Relaxed structures: amorphous Zn55Si28W17 oxide

A learned potential made each cell by melting and quenching, and DFT then relaxed it at 0 K.

A cell of the glass, with its volume free (O61Si11W6Zn21), relaxed in r2SCAN+rVV10:
99
Lattice="10.6482 0 0 0 10.6482 0 0 0 10.6482" pbc="T T T"
O 4.782 4.276 0.027
O 9.541 6.931 0.04
W 5.139 2.601 0.586
Si 10.236 0.803 0.71
O 8.745 1.386 0.785
O 8.091 9.096 0.799
O 0.614 2.112 0.878
O 6.911 7.062 1.19
Si 8.523 7.499 1.155
W 6.246 9.102 1.235
Zn 5.142 5.984 1.286
Zn 1.81 9.71 1.394
O 6.167 0.224 1.522
O 8.603 4.705 1.515
O 6.657 2.798 1.596
Zn 10.557 4.008 1.602
O 0.92 6.509 1.554
O 10.611 10.283 1.748
Zn 2.217 1.885 2.034
O 4.012 2.611 1.971
O 3.425 5.684 2.146
O 2.817 8.245 2.126
Zn 7.739 1.01 2.392
Si 2.261 6.754 2.415
O 9.182 7.591 2.649
O 2.559 0.195 2.83
W 7.599 4.129 2.84
O 5.815 4.839 2.849
O 5.565 8.528 2.848
O 1.946 3.375 3.253
Zn 9.88 9.357 3.354
O 8.269 2.598 3.5
Zn 3.773 4.189 3.456
O 10.341 4.489 3.521
Zn 3.729 9.367 3.481
O 8.255 10.408 3.797
Zn 9.721 6.303 4.027
O 1.791 6.669 4.008
O 5.029 0.01 4.215
O 7.866 5.319 4.203
Si 0.694 3.435 4.286
Zn 6.736 9.42 4.429
Zn 1.557 0.536 4.483
O 0.16 1.9 4.464
Zn 5.943 6.094 4.473
O 0.591 9.554 4.716
O 4.494 2.823 4.754
O 4.103 5.747 4.888
Zn 8.896 1.342 5.095
Si 2.882 6.747 5.243
O 6.822 1.676 5.413
O 6.765 7.596 5.371
O 3.451 8.309 5.371
W 5.105 1.331 5.453
O 1.304 4.071 5.64
O 9.459 7.51 5.606
O 3.03 0.851 5.953
O 9.327 3.302 5.966
Zn 10.267 9.274 6.322
Si 8.051 7.286 6.388
O 6.198 9.997 6.412
O 2.113 6.332 6.629
O 8.853 0.039 6.661
Zn 5.066 8.413 6.718
Zn 2.609 9.702 6.671
Si 1.354 4.934 7.014
O 7.981 5.795 6.999
O 7.127 3.375 7.312
O 4.978 1.656 7.448
Zn 2.756 2.213 7.372
W 8.858 4.144 7.392
Si 7.551 10.023 7.376
O 10.466 5.175 7.522
O 5.145 6.691 7.509
O 7.928 8.421 7.566
O 0.951 9.712 7.706
Si 5.854 2.87 8.137
O 2.068 3.939 8.064
O 4.741 4.049 8.12
O 3.901 9.25 8.094
O 1.609 1.46 8.73
O 7.09 0.063 8.766
O 9.343 3.032 8.788
W 5.169 5.686 8.968
Zn 5.007 10.526 9.079
Si 1.091 10.599 9.064
Zn 0.77 3.132 9.435
Zn 2.913 8.139 9.441
O 6.816 5.627 9.453
Zn 8.167 1.531 9.575
O 6.458 2.552 9.599
O 1.374 7.024 9.56
O 10.296 0.236 9.807
O 2.051 9.843 10.144
O 4.227 6.697 10.153
O 4.354 1.297 10.25
O 0.388 4.688 10.525
O 5.134 9.043 10.536
Si 0.439 6.328 10.62

A cell of the glass, with its volume free (O62Si10W7Zn21), relaxed in r2SCAN+rVV10:
100
Lattice="11.0102 0 0 0 11.0102 0 0 0 11.0102" pbc="T T T"
O 0.68 5.579 0.037
O 2.657 7.126 0.141
O 3.579 0.957 0.197
Si 4.284 7.255 0.308
Zn 5.44 4.067 0.455
O 2.665 4.071 0.579
O 6.91 7.459 0.628
Zn 6.246 9.228 1.177
O 7.854 10.27 1.41
O 4.698 10.393 1.36
Zn 0.397 1.366 1.596
O 9.139 6.5 1.603
O 6.94 4.938 1.692
O 4.774 2.777 1.811
W 1.472 4.622 1.761
Si 7.522 6.469 1.773
O 4.406 7.455 1.92
W 3.987 1.206 2.029
O 0.199 3.453 1.976
O 10.111 0.32 2.413
O 2.303 1.426 2.504
O 1.065 6.311 2.548
Si 8.526 0.293 2.56
O 7.769 1.722 2.605
Zn 7.981 3.547 2.568
Zn 2.673 7.346 2.837
Zn 10.212 6.323 3.187
O 7.191 7.23 3.185
O 2.539 4.273 3.263
O 4.732 0.74 3.706
O 9.2 4.616 3.708
Zn 5.367 7.302 3.675
O 2.566 8.99 3.818
O 8.045 10.437 3.921
Zn 8.388 8.593 4.021
O 3.818 6.368 4.255
Zn 6.21 10.748 4.359
Si 3.461 4.81 4.54
O 9.774 7.525 4.547
O 4.77 3.928 4.768
O 5.621 8.946 4.795
Zn 4.79 2.113 5.189
Si 9.002 4.565 5.3
O 0.461 9.895 5.351
W 2.083 9.185 5.509
O 6.581 1.289 5.645
O 8.78 2.975 5.661
O 1.234 2.134 5.766
O 2.445 4.868 5.824
O 7.689 5.342 5.826
Zn 0.817 3.981 5.982
O 10.324 5.101 6.111
Zn 10.507 7.17 6.228
O 1.401 7.59 6.226
O 2.873 10.711 6.154
Si 5.315 8.534 6.338
O 6.169 7.188 6.639
O 3.73 8.243 6.551
O 8.981 0.448 6.715
W 7.879 1.809 6.784
O 4.006 1.767 6.965
Zn 2.848 6.445 6.992
Zn 10.489 10.318 6.964
W 2.152 1.365 7.094
W 6.382 5.342 7.214
O 6.552 3.458 7.29
O 5.873 9.748 7.256
O 4.597 5.34 7.474
O 9.978 8.521 7.535
O 0.999 0.143 7.911
O 6.839 0.971 8.311
O 8.871 2.735 8.271
O 1.973 2.56 8.388
Zn 5.198 2.218 8.504
Si 6.247 10.459 8.655
O 2.293 5.812 8.822
O 7.093 5.785 8.763
Si 10.262 8.327 9.124
Zn 3.876 4.889 9.294
O 0.698 7.673 9.381
O 7.295 9.536 9.477
O 4.939 10.885 9.497
O 9.187 7.285 9.735
Zn 7.245 7.536 9.734
O 4.326 3.173 9.833
O 10.287 9.785 9.833
Zn 0.979 10.86 9.992
W 8.54 2.744 10.069
Si 1.596 6.551 10.08
Zn 2.495 2.434 10.357
O 6.842 3.018 10.431
O 2.507 9.826 10.364
O 4.779 8.655 10.613
O 4.898 5.887 10.691
Si 3.982 10.289 10.749
Zn 8.702 10.303 10.723
O 9.004 1.203 10.761
O 0.838 1.561 10.791
O 9.401 4.04 10.895
Zn 9.793 5.915 10.919

A cell of the glass, with its volume free (O61Si11W6Zn21), relaxed in r2SCAN+rVV10:
99
Lattice="10.7359 0 0 0 10.7359 0 0 0 10.7359" pbc="T T T"
O 7.899 9.674 0.187
W 2.216 10.139 0.439
Si 8.721 0.239 0.614
O 5.397 2.712 0.593
Si 7.011 2.759 0.698
O 10.726 4.169 0.769
Zn 0.661 7.069 0.869
Zn 5.852 9.977 0.866
O 6.213 7.903 1.012
O 7.577 1.294 1.12
Zn 9.018 5.205 1.067
Zn 8.135 8.024 1.095
O 1.269 0.697 1.185
O 3.714 9.498 1.169
O 3.983 5.208 1.366
O 7.784 3.827 1.646
O 1.38 8.719 1.84
O 9.622 10.607 1.916
O 9.324 6.893 1.981
Zn 4.196 3.058 2.088
Si 0.735 4.259 2.214
O 2.157 3.471 2.368
O 1.07 5.844 2.522
Zn 5.292 7.674 2.622
O 3.61 1.351 2.745
O 5.722 10.484 2.726
Zn 1.718 1.567 2.87
O 5.961 5.852 3.026
O 3.443 7.347 2.955
Si 2.401 8.543 3.137
Zn 2.926 5.52 3.245
Zn 8.633 3.218 3.314
O 5.88 3.045 3.408
O 10.513 3.621 3.373
Si 4.341 0.145 3.529
Si 9.66 0.152 3.517
Zn 10.202 7.564 3.489
O 3.127 9.827 3.767
O 8.526 1.279 3.879
O 0.337 0.813 4.01
Zn 6.608 1.255 4.011
O 9.421 9.416 4.21
W 5.979 4.676 4.297
O 1.342 8.139 4.33
O 7.862 4.594 4.497
O 4.01 4.53 4.564
O 5.555 8.177 4.552
O 4.931 0.638 4.942
Zn 0.149 2.464 5.048
O 10.345 6.838 5.351
O 2.007 2.761 5.484
O 2.142 5.896 5.467
Si 1.183 7.195 5.677
O 6.861 2.265 5.917
Zn 9.048 5.395 5.885
O 6.01 5.62 5.902
O 9.508 3.286 6.02
O 7.875 7.34 6.028
Zn 9.25 8.748 5.955
W 2.716 4.197 6.246
W 6.166 7.978 6.181
Zn 5.706 0.831 6.656
Si 8.173 2.685 6.716
O 6.436 9.654 6.711
O 1.534 8 7.031
O 4.212 3.772 7.12
O 4.882 7.315 7.32
O 1.643 4.471 7.636
O 8.594 1.442 7.702
O 7.76 4.033 7.665
Zn 5.612 5.151 7.673
O 9.744 5.984 7.712
O 9.643 8.795 7.804
O 3.32 9.895 7.87
O 0.464 0.877 7.975
Zn 1.21 9.872 7.964
Zn 3.193 7.952 8.104
O 4.929 1.307 8.331
Si 9.912 1.466 8.686
W 9.113 7.301 8.735
O 7.304 7.427 8.781
Si 4.22 10.708 8.942
O 9.976 3.166 8.987
Si 8.503 3.985 9.142
Zn 4.579 2.817 9.472
O 5.102 4.873 9.457
Zn 0.922 4.154 9.634
O 5.327 9.806 9.695
O 3.895 7.165 9.772
Zn 5.733 7.877 9.837
O 1.469 9.184 9.842
O 7.51 2.981 9.91
O 8.609 5.389 9.897
O 2.868 3.714 9.956
O 3.173 0.595 10.058
O 9.611 0.819 10.135
O 9.973 7.588 10.273
W 3.529 5.43 10.405
O 1.735 5.948 10.357

A cell of the glass, with its volume free (O64Si11W7Zn21), relaxed in r2SCAN+rVV10:
103
Lattice="11.1309 0 0 0 11.1309 0 0 0 11.1309" pbc="T T T"
O 5.429 11 0.095
Zn 4.81 9.306 0.438
Si 5.807 1.34 0.545
O 2.034 1.198 0.707
O 7.428 1.553 0.809
O 2.863 8.839 0.804
Zn 7.924 3.443 0.851
O 2.396 5.673 0.866
O 7.766 6.281 0.893
O 8.239 9.54 1.12
O 10.872 6.835 1.275
W 5.974 6.028 1.409
O 6.011 8.14 1.401
Zn 8.158 0.23 1.892
O 6.415 4.31 1.926
O 0.539 10.155 1.859
O 5.128 1.708 1.995
O 9.343 3.53 2.105
Zn 3.187 1.554 2.173
Zn 9.229 6.662 2.208
Si 7.205 8.911 2.231
Zn 1.516 6.322 2.344
W 2.058 9.49 2.295
O 2.698 3.328 2.498
O 4.829 6.329 2.737
O 6.652 10.215 3.046
O 3.194 10.792 2.971
O 8.011 7.846 3.16
O 9.446 0.208 3.258
O 1.722 8.038 3.296
Zn 5.904 2.857 3.401
O 9.864 5.541 3.796
W 9.46 3.715 3.882
Si 3.068 3.934 3.892
Zn 5.036 10.787 3.97
O 7.779 2.753 4.116
O 2.198 5.316 4.182
O 4.642 4.146 4.281
O 10.856 2.762 4.356
Zn 5.513 5.9 4.472
O 5.061 1.42 4.874
O 5.999 7.743 4.891
W 9.907 10.821 4.88
O 0.475 0.109 5.111
O 2.682 2.802 5.057
Zn 7.837 8.231 5.15
O 9.753 9.019 5.057
Zn 10.456 6.991 5.33
O 3.608 7.125 5.418
O 4.31 9.703 5.429
Zn 1.024 1.86 5.732
Si 2.358 6.111 5.681
Si 3.843 1.879 5.847
O 8.997 4.07 5.824
Si 4.755 8.207 5.789
O 6.591 5.114 5.907
O 8.91 0.652 6.005
Zn 7.774 2.255 6.06
O 0.969 6.746 6.06
O 8.717 6.748 6.098
O 2.795 0.794 6.401
Si 8.113 5.303 6.427
O 3.018 5.072 6.74
O 7.385 9.434 6.717
Zn 5.014 4.581 6.947
O 4.364 2.731 7.147
Zn 3.462 10.333 7.095
O 0.704 2.896 7.362
O 5.117 8.147 7.383
O 7.027 2.599 7.849
Zn 2.421 3.672 7.939
O 2.326 8.945 7.861
O 8.264 5.018 8.034
O 5.275 10.83 8.066
W 6.538 9.465 8.248
Zn 5.28 1.611 8.613
Si 10.99 2.268 8.616
O 9.453 2.674 8.607
Si 8.073 3.506 8.72
O 5.521 5.178 8.662
O 0.246 0.685 8.79
Zn 4.883 6.918 9.009
O 3.129 1.586 9.189
O 6.818 7.855 9.312
O 7.766 10.255 9.276
O 2.749 6.751 9.581
W 2.402 8.652 9.601
O 2.825 4.21 9.756
Zn 7.794 6.109 9.797
O 4.256 8.761 9.781
O 0.619 2.695 10.018
O 1.992 10.405 10.033
W 1.721 1.117 10.106
Zn 4.769 4.11 10.067
O 0.473 5.593 10.148
O 9.428 7.237 10.124
O 7.781 4.068 10.205
O 0.702 8.173 10.268
O 5.423 2.365 10.447
Si 2.095 5.476 10.458
Zn 8.427 8.854 10.49
Si 10.885 6.926 10.768
O 5.029 5.862 11.067

A cell of the glass, with its volume free (O61Si11W6Zn21), relaxed in r2SCAN+rVV10:
99
Lattice="10.8464 0 0 0 10.8464 0 0 0 10.8464" pbc="T T T"
Zn 7.964 0.728 0.176
O 8.114 4.945 0.168
O 1.496 7.542 0.202
Si 2.346 8.894 0.17
Zn 0.395 0.552 0.325
O 10.202 3.287 0.327
O 3.929 8.709 0.397
O 6.147 7.341 0.535
W 4.052 2.108 0.751
O 1.759 10.11 1.057
O 6.75 10.385 1.159
O 2.371 1.86 1.336
O 8.155 2.187 1.46
O 5.283 3.189 1.531
Zn 7.043 3.862 1.482
W 1.895 5.713 1.555
Si 9.719 2.589 1.781
O 0.071 6.026 1.809
O 10.618 1.277 2.042
O 3.095 6.834 2.15
Zn 5.848 6.775 2.32
O 2.36 4.285 2.54
Zn 2.428 0.257 2.681
O 7.343 5.357 2.653
Zn 9.25 5.562 2.72
O 4.243 1.085 2.843
W 7.187 10.011 2.831
O 8.944 10.051 2.911
O 9.75 3.65 2.996
O 6.626 8.403 3.204
Zn 10.379 0.197 3.805
O 9.24 7.186 3.845
Zn 3.576 4.827 3.868
O 5.066 6.055 3.884
O 6.445 0.341 4.062
Si 5.078 1.251 4.209
O 1.348 10.449 4.19
Zn 6.699 5.145 4.436
O 5.671 2.73 4.701
O 0.831 4.046 4.8
O 3.19 8.643 4.804
O 9.784 1.681 4.889
W 10.051 3.439 5.16
O 8.639 4.628 5.175
O 0.596 8.061 5.158
Si 1.792 9.229 5.218
Zn 3.963 7.009 5.316
O 4.109 0.773 5.414
W 9.613 7.829 5.424
O 9.419 9.653 5.53
O 3.274 5.238 5.664
O 7.72 7.748 6.063
Si 5.893 3.195 6.299
O 6.302 4.745 6.331
Zn 2.192 3.901 6.354
O 9.824 6.514 6.735
Si 3.614 1.429 6.82
O 2.064 1.916 6.772
O 5.084 7.591 6.822
O 1.66 9.687 6.825
O 6.471 10.035 6.922
Zn 8.403 10.51 6.886
O 7.114 2.343 6.967
O 4.498 2.812 7.024
O 10.328 3.429 6.96
Zn 7.983 5.594 6.97
W 6.549 8.273 7.477
Zn 0.302 1.743 7.735
O 9.269 1.11 7.803
Zn 0.316 5.677 7.823
O 3.985 0.444 8.033
O 1.649 7.222 7.995
O 1.795 4.479 8.164
Si 1.379 8.79 8.163
Si 8.015 2.026 8.288
O 7.281 6.737 8.413
O 8.195 9.294 8.493
O 10.709 9.036 8.667
Zn 2.918 5.89 8.833
O 8.562 3.382 8.987
Zn 5.619 10.832 9.002
O 5.663 8.856 9.233
O 7.075 1.227 9.354
O 2.271 9.443 9.413
Zn 2.772 0.556 9.484
O 10.221 5.387 9.545
O 1.105 1.521 9.554
O 4.392 6.576 9.608
Si 9.371 9.243 9.58
Zn 1.722 3.374 9.774
O 3.681 3 10.107
Si 9.288 4.228 10.169
Zn 7.619 6.703 10.313
Si 4.978 7.832 10.357
O 9.556 10.595 10.477
O 9.11 7.981 10.581
O 4.489 0.561 10.744
O 2.116 5.037 10.749
Zn 10.593 6.849 10.821

A cell of the glass, with its volume free (O62Si10W7Zn21), relaxed in r2SCAN+rVV10:
100
Lattice="10.9147 0 0 0 10.9147 0 0 0 10.9147" pbc="T T T"
O 10.076 3.493 0.134
O 7.883 1.847 0.166
O 3.32 2.898 0.431
O 9.978 9.647 0.552
O 1.8 10.684 0.677
O 0.996 7.943 0.757
Si 10.302 8.049 0.753
Si 4.694 2.302 1.11
Zn 2.078 1.594 1.2
O 3.388 6.936 1.315
O 6.748 10.809 1.468
O 5.888 3.163 1.735
Zn 8.573 10.043 1.805
Zn 10.752 3.872 1.975
Zn 7.535 1.88 2.142
O 9.535 7.62 2.093
Zn 1.52 9.349 2.084
O 4.002 1.25 2.2
O 9.249 0.873 2.282
O 0.713 2.016 2.407
O 0.769 5.466 2.39
O 3.544 9.585 2.657
Zn 6.001 4.743 2.903
O 7.255 6.349 2.966
Zn 3.572 7.683 3.036
Si 10.649 0.883 3.07
O 0.298 10.291 3.291
O 9.464 3.63 3.416
O 4.056 5.049 3.358
O 8.036 9.184 3.475
O 1.501 7.827 3.619
W 3.957 0.136 3.741
Si 0.715 6.358 3.694
W 8.471 7.359 3.761
O 7.058 1.57 4.013
O 10.133 6.587 4.344
Zn 7.21 10.63 4.513
O 2.438 0.093 4.595
O 10.305 1.399 4.61
O 4.404 1.809 4.645
O 6.635 4.188 4.552
O 5.232 10.163 4.709
Si 9.814 2.999 4.824
O 4.273 7.215 4.795
O 1.712 5.611 4.857
Zn 1.131 9.323 4.934
W 3.544 5.544 4.993
Si 7.045 2.796 5.115
O 7.871 7.527 5.427
O 8.535 2.811 5.813
O 0.059 3.62 5.759
O 4.293 4.174 5.877
Zn 9.903 0.282 6.247
O 2.393 2.432 6.247
O 10.467 9.266 6.166
O 8.011 10.713 6.316
W 4.241 2.203 6.477
O 6.214 2.283 6.471
Zn 4.344 9.504 6.5
O 2.402 9.27 6.564
Zn 7.42 8.896 6.771
Si 0.94 2.837 6.879
O 3.419 6.205 7.045
O 4.231 0.528 7.059
O 0.337 1.348 7.205
Zn 5.37 6.647 7.329
O 5.666 8.491 7.336
O 6.528 5.205 7.503
Zn 1.682 10.829 7.543
Zn 7.477 1.222 7.572
Zn 2.226 7.622 7.563
O 0.295 7.166 7.736
Si 10.447 8.599 7.664
O 1.227 3.928 8.063
O 4.156 3.028 8.187
O 8.846 8.419 8.169
Zn 3.098 4.659 8.26
O 8.966 2.004 8.621
O 0.198 9.741 8.603
O 9.043 4.808 8.738
Zn 10.885 5.408 8.694
Si 7.445 5.238 8.788
O 6.633 0.218 8.951
O 2.418 0.491 9.192
O 7.242 6.723 9.459
O 2.612 8.083 9.514
Zn 3.581 1.897 9.586
Si 8.277 7.924 9.659
O 3.68 5.61 9.848
O 7.072 4.075 9.918
W 8.666 3.046 10.035
Zn 3.001 9.891 10.213
O 1.041 5.68 10.325
Zn 0.384 10.477 10.318
O 9.596 7.321 10.387
O 7.54 9.118 10.447
O 4.834 9.558 10.584
W 6.265 10.574 10.61
W 2.498 6.657 10.691
O 5.195 1.328 10.789
